Relaxed surfaces of Sc3PtZn2 (P-3m1)

Miller indices refer to the conventional cell with roughly a = 4.7 Å, c = 5.8 Å. A slab's termination, or an adsorbate's site, needn't be the most stable one. Unless it was free, the lattice is the bulk crystal's, which may come from another functional.

A (0001) slab (3 Pt, 9 Sc and 6 Zn atoms), relaxed in r2SCAN with the first 8 atoms held:
18
Lattice="4.673 0 0 -2.3365 4.0469 0 0 0 31.0084" pbc="T T F"
Zn 2.336 1.349 12.097
Sc 0 2.698 13.181
Pt 0 0 14.091
Sc 2.336 1.349 15.002
Zn 0 2.698 16.086
Sc 0 0 16.957
Zn 2.336 1.349 17.828
Sc 0 2.698 18.912
Sc 0 2.698 7.486
Pt 0 0 8.516
Sc 2.336 1.349 9.205
Zn 0 2.698 10.265
Sc 0 0 11.241
Pt 0 0 19.698
Sc 2.336 1.349 20.681
Sc 0 0 22.404
Zn 0 2.698 22.883
Zn 2.336 1.349 23.351

A (10-12) slab (5 Pt, 15 Sc and 10 Zn atoms), relaxed in r2SCAN:
30
Lattice="4.673 0 0 0 9.9173 0 0 0 24.3917" pbc="T T F"
Sc 2.336 3.206 7.432
Sc 2.336 0.068 7.501
Sc 2.336 6.646 7.503
Zn 0 8.262 7.495
Zn 0 4.97 7.589
Pt 0 1.646 7.838
Zn 2.336 4.905 9.72
Pt 2.336 8.236 9.757
Zn 2.336 1.715 9.856
Sc 0 3.333 9.883
Sc 0 6.636 9.898
Sc 0 9.883 9.858
Zn 0 1.637 12.094
Sc 2.336 6.588 12.15
Sc 2.336 0.009 12.196
Sc 2.336 3.347 12.242
Pt 0 4.967 12.196
Zn 0 8.298 12.297
Sc 0 0.052 14.533
Sc 0 3.299 14.494
Sc 0 6.602 14.509
Zn 2.336 8.22 14.535
Pt 2.336 1.699 14.635
Zn 2.336 5.029 14.672
Pt 0 8.289 16.554
Zn 0 4.965 16.803
Zn 0 1.673 16.897
Sc 2.336 3.289 16.889
Sc 2.336 9.867 16.891
Sc 2.336 6.729 16.96

A (10-11) slab (10 Pt, 30 Sc and 20 Zn atoms), relaxed in r2SCAN:
60
Lattice="4.673 0 0 0 14.0313 0 0 0 31.4288" pbc="T T F"
Sc 0 0.306 7.643
Zn 2.336 12.611 8.063
Zn 0 5.207 8.182
Sc 2.336 3.534 8.419
Sc 0 10.857 8.451
Pt 0 2.346 9.346
Pt 2.336 9.462 9.302
Zn 2.336 6.168 9.42
Sc 0 7.861 9.475
Sc 2.336 0.761 9.805
Zn 0 13.11 10.112
Sc 0 4.847 10.757
Sc 2.336 11.658 10.774
Zn 2.336 3.22 11.236
Zn 0 10.131 11.228
Sc 2.336 8.399 11.722
Sc 0 1.522 11.914
Pt 2.336 0.017 12.51
Pt 0 7.033 12.537
Sc 2.336 5.498 12.967
Sc 0 12.479 12.968
Zn 2.336 10.794 13.425
Zn 0 3.902 13.455
Sc 0 9.366 14.011
Sc 2.336 2.354 14.073
Zn 2.336 7.872 14.587
Zn 0 0.788 14.68
Sc 0 6.229 15.173
Sc 2.336 13.208 15.151
Pt 2.336 4.687 15.714
Pt 0 11.703 15.714
Sc 0 3.146 16.256
Sc 2.336 10.198 16.278
Zn 0 8.587 16.749
Zn 2.336 1.503 16.842
Sc 0 0.009 17.418
Sc 2.336 7.021 17.356
Zn 0 5.473 17.974
Zn 2.336 12.612 18.004
Sc 2.336 3.877 18.462
Sc 0 10.928 18.461
Pt 0 2.342 18.892
Pt 2.336 9.358 18.919
Sc 0 7.853 19.515
Sc 2.336 0.976 19.707
Zn 2.336 6.155 20.193
Zn 0 13.276 20.2
Sc 0 4.528 20.672
Sc 2.336 11.749 20.655
Zn 0 10.296 21.316
Sc 2.336 8.614 21.623
Sc 0 1.514 21.954
Zn 2.336 3.207 22.008
Pt 0 7.029 22.083
Pt 2.336 13.944 22.127
Sc 2.336 5.841 23.009
Sc 0 12.549 22.977
Zn 0 4.168 23.247
Zn 2.336 10.795 23.366
Sc 0 9.069 23.785

A (10-10) slab (4 Pt, 12 Sc and 8 Zn atoms), relaxed in r2SCAN:
24
Lattice="4.673 0 0 0 5.7308 0 0 0 29.7387" pbc="T T F"
Zn 0 0.735 7.399
Sc 0 3.565 7.531
Sc 2.336 0.016 8.72
Pt 2.336 2.973 8.988
Zn 0 4.793 10.055
Sc 0 1.907 10.161
Zn 2.336 0.919 11.454
Sc 2.336 3.82 11.515
Sc 0 5.712 12.834
Pt 0 2.853 12.876
Sc 2.336 1.94 14.189
Zn 2.336 4.837 14.218
Zn 0 0.894 15.52
Sc 0 3.791 15.549
Sc 2.336 0.019 16.905
Pt 2.336 2.878 16.863
Sc 0 1.911 18.223
Zn 0 4.812 18.284
Sc 2.336 3.824 19.578
Zn 2.336 0.938 19.684
Pt 0 2.757 20.751
Sc 0 5.715 21.019
Sc 2.336 2.166 22.208
Zn 2.336 4.996 22.34

A (10-13) slab (6 Pt, 18 Sc and 12 Zn atoms), relaxed in r2SCAN with the first 14 atoms held:
36
Lattice="4.673 0 0 2.3365 13.4253 0 0 0 24.8604" pbc="T T F"
Zn 2.336 4.038 10.5
Sc 4.673 5.721 10.905
Pt 2.336 7.329 11.153
Sc 4.673 8.938 11.4
Zn 2.336 10.62 11.805
Sc 4.673 12.212 12.016
Zn 4.673 0.378 12.228
Sc 2.336 2.061 12.632
Pt 4.673 3.669 12.88
Sc 2.336 5.278 13.128
Zn 4.673 6.961 13.532
Sc 2.336 8.552 13.744
Zn 4.673 10.144 13.955
Sc 2.336 11.827 14.36
Sc 4.673 12.955 7.557
Sc 2.336 2.697 7.883
Pt 4.673 1.098 8.021
Zn 4.673 4.453 8.363
Sc 2.336 6.146 8.623
Zn 4.673 7.761 8.783
Sc 2.336 9.465 9.096
Pt 4.673 11.026 9.585
Sc 2.336 12.56 9.721
Zn 2.336 0.863 10.026
Sc 4.673 2.443 10.314
Pt 4.673 13.397 14.677
Sc 4.673 1.692 14.819
Sc 4.673 4.925 15.339
Zn 2.336 6.475 15.713
Zn 2.336 3.608 15.957
Sc 4.673 8.221 16.118
Pt 2.336 9.808 16.054
Sc 4.673 11.294 16.636
Zn 2.336 13.011 16.955
Sc 2.336 1.091 17.092
Zn 4.673 2.785 17.193

A (20-21) slab (12 Pt, 36 Sc and 24 Zn atoms), relaxed in r2SCAN:
72
Lattice="4.673 0 0 0 24.3102 0 0 0 26.3481" pbc="T T F"
Zn 0 10.642 7.75
Zn 2.336 22.828 7.676
Pt 0 2.737 7.96
Sc 2.336 9.038 8.308
Sc 2.336 1.396 8.408
Sc 0 5.536 8.417
Sc 0 21.211 8.365
Sc 2.336 17.764 8.481
Sc 0 13.457 8.574
Zn 0 24.042 8.644
Zn 2.336 11.858 8.827
Zn 2.336 4.119 9.179
Zn 0 16.254 9.338
Pt 0 8.12 9.541
Pt 2.336 20.256 9.552
Sc 2.336 14.718 10.25
Sc 2.336 6.711 10.334
Sc 0 10.834 10.336
Sc 2.336 23.036 10.255
Sc 0 2.629 10.388
Sc 0 18.878 10.411
Zn 2.336 9.442 11.092
Zn 0 5.346 11.214
Zn 2.336 17.381 11.191
Zn 0 21.628 11.16
Pt 2.336 1.364 11.397
Pt 0 13.604 11.414
Sc 2.336 12.172 12.132
Sc 0 0.019 12.157
Sc 2.336 4.033 12.234
Sc 0 8.093 12.248
Sc 0 16.209 12.316
Sc 2.336 20.23 12.255
Pt 2.336 6.719 13.118
Zn 2.336 14.827 13.1
Zn 2.336 22.982 13.113
Zn 0 2.689 13.235
Zn 0 10.845 13.248
Pt 0 18.953 13.23
Sc 2.336 9.463 14.032
Sc 0 5.442 14.093
Sc 2.336 17.579 14.101
Sc 0 21.639 14.114
Sc 2.336 1.343 14.191
Sc 0 13.5 14.216
Pt 2.336 12.068 14.934
Pt 0 24.308 14.951
Zn 2.336 20.326 15.134
Zn 2.336 4.044 15.188
Zn 0 8.291 15.157
Zn 0 16.23 15.256
Sc 2.336 6.793 15.937
Sc 2.336 14.838 16.012
Sc 0 18.961 16.014
Sc 2.336 23.043 15.96
Sc 0 2.636 16.093
Sc 0 10.954 16.098
Pt 0 5.416 16.796
Pt 2.336 17.552 16.807
Zn 2.336 9.418 17.01
Zn 0 21.553 17.169
Zn 0 13.814 17.521
Zn 2.336 1.63 17.704
Sc 2.336 12.215 17.774
Sc 0 7.908 17.867
Sc 2.336 20.136 17.931
Sc 0 24.276 17.94
Sc 2.336 4.461 17.983
Sc 0 16.634 18.04
Pt 2.336 22.935 18.388
Zn 2.336 15.03 18.598
Zn 0 2.844 18.672

A (21-32) slab (8 Pt, 24 Sc and 16 Zn atoms), relaxed in r2SCAN:
48
Lattice="7.3945 0 0 -1.4883 10.8616 0 0 0 24.4249" pbc="T T F"
Zn 0.81 0.504 7.541
Sc 2.776 2.543 7.524
Zn 5.105 4.363 7.585
Sc 0.19 5.899 7.553
Sc 4.37 9.659 7.613
Pt 2.294 7.733 7.943
Zn 5.162 7.07 8.285
Zn 3.546 0.078 8.6
Sc 5.984 1.854 8.653
Sc -0.04 8.95 8.763
Pt 0.786 3.664 9.028
Sc 2.968 5.417 8.998
Zn 3.794 2.922 10.118
Sc 1.471 1.226 10.19
Sc 5.938 4.905 10.216
Sc 3.025 8.461 10.246
Pt 5.25 10.324 10.218
Zn 0.733 6.675 10.296
Sc 4.452 0.542 11.446
Zn 6.562 2.383 11.435
Zn 0.702 9.617 11.418
Sc 5.857 7.864 11.502
Sc 1.491 4.201 11.594
Pt 3.618 6.066 11.63
Pt 2.277 1.786 12.795
Sc 4.404 3.651 12.831
Sc -1.451 10.85 12.922
Zn -0.668 5.469 12.99
Sc 1.442 7.31 12.979
Zn 3.704 9.096 13.007
Zn 5.162 1.177 14.128
Sc -0.044 2.947 14.209
Sc 4.423 6.626 14.235
Pt -0.844 8.389 14.207
Sc 1.381 10.253 14.179
Zn 2.1 4.93 14.307
Sc 2.927 2.435 15.427
Pt 5.108 4.188 15.397
Sc 4.446 9.764 15.662
Sc -0.09 5.998 15.772
Zn 2.348 7.774 15.825
Zn 0.733 0.782 16.14
Pt 3.601 0.12 16.482
Zn 0.79 3.489 16.84
Sc 0.036 9.055 16.811
Sc 5.705 1.953 16.872
Sc 3.118 5.31 16.901
Zn 5.085 7.348 16.884

A (01-14) slab (8 Pt, 24 Sc and 16 Zn atoms), relaxed in r2SCAN:
48
Lattice="4.673 0 0 0 17.1721 0 0 0 24.5128" pbc="T T F"
Zn 2.336 2.789 7.535
Zn 2.336 8.584 7.628
Sc 2.336 11.637 7.56
Sc 2.336 5.642 7.706
Sc 2.336 17.12 7.658
Pt 2.336 14.367 8.057
Zn 0 6.929 8.337
Sc 0 3.768 8.806
Sc 0 9.652 8.82
Zn 0 12.461 8.853
Sc 0 15.303 8.926
Pt 0 0.907 8.966
Sc 2.336 1.868 10.212
Sc 2.336 7.618 10.17
Zn 2.336 10.516 10.165
Pt 2.336 4.666 10.269
Sc 2.336 13.344 10.416
Zn 2.336 16.17 10.444
Sc 0 5.777 11.324
Pt 0 8.689 11.398
Sc 0 0.06 11.6
Zn 0 2.958 11.55
Zn 0 14.453 11.644
Sc 0 11.476 11.663
Sc 2.336 9.511 12.85
Sc 2.336 3.755 12.913
Zn 2.336 6.534 12.869
Zn 2.336 0.856 12.963
Pt 2.336 12.298 13.115
Sc 2.336 15.21 13.189
Zn 0 4.817 14.069
Sc 0 7.643 14.096
Pt 0 16.321 14.244
Sc 0 1.947 14.301
Zn 0 10.471 14.347
Sc 0 13.369 14.342
Pt 2.336 2.908 15.547
Sc 2.336 5.684 15.587
Sc 2.336 0.047 15.707
Zn 2.336 8.526 15.66
Sc 2.336 11.335 15.693
Zn 2.336 14.058 16.176
Pt 0 6.62 16.456
Sc 0 15.345 16.806
Sc 0 3.867 16.854
Zn 0 12.403 16.885
Zn 0 1.026 16.977
Sc 0 9.35 16.953
